Relaxed crystal structures

Nb3O7F (Cmmm), relaxed in r2SCAN:
{"group": "Cmmm", "cell": {"a": 20.79, "b": 3.836, "c": 3.923}, "sites": [["Nb", "2a", 0, 0, 0], ["Nb", "4g", 0.184, 0, 0], ["F", "2d", 0, 0, 0.5], ["O", "2b", 0.5, 0, 0], ["O", "4g", 0.0928, 0, 0], ["O", "4h", 0.1844, 0, 0.5], ["O", "4g", 0.2904, 0, 0]]}

Nb2NO6F (Cm), relaxed in r2SCAN:
{"group": "Im", "cell": {"a": 5.597, "b": 8.177, "c": 5.587, "beta": 88.63}, "sites": [["Nb", "4b", 0, 0.2647, 0.022], ["F", "2a", -0.0287, 0, 0.0125], ["O", "2a", 0.474, 0, 0.491], ["O", "4b", 0.224, 0.256, 0.2457], ["O", "4b", 0.7189, 0.2544, 0.2413], ["N", "2a", 0.0942, 0, 0.6082], ["O", "2a", 0.9615, 0, 0.4681]]}

Nb2O5 (Amm2), relaxed in r2SCAN:
{"group": "Amm2", "cell": {"a": 3.568, "b": 12.719, "c": 5.077}, "sites": [["Nb", "4d", 0, 0.1472, 0], ["O", "2a", 0, 0, 0.0771], ["O", "4d", 0, 0.2025, 0.3256], ["O", "4e", 0.5, 0.1395, 0.8606]]}

Nb2CO7 (Amm2), relaxed in r2SCAN:
{"group": "Amm2", "cell": {"a": 3.729, "b": 11.821, "c": 6.287}, "sites": [["Nb", "4d", 0, 0.156, 0], ["C", "2b", 0.5, 0, 0.457], ["O", "2a", 0, 0, 0.0942], ["O", "4d", 0, 0.246, 0.2321], ["O", "4e", 0.5, 0.0981, 0.4594], ["O", "4e", 0.5, 0.1368, 0.9305]]}
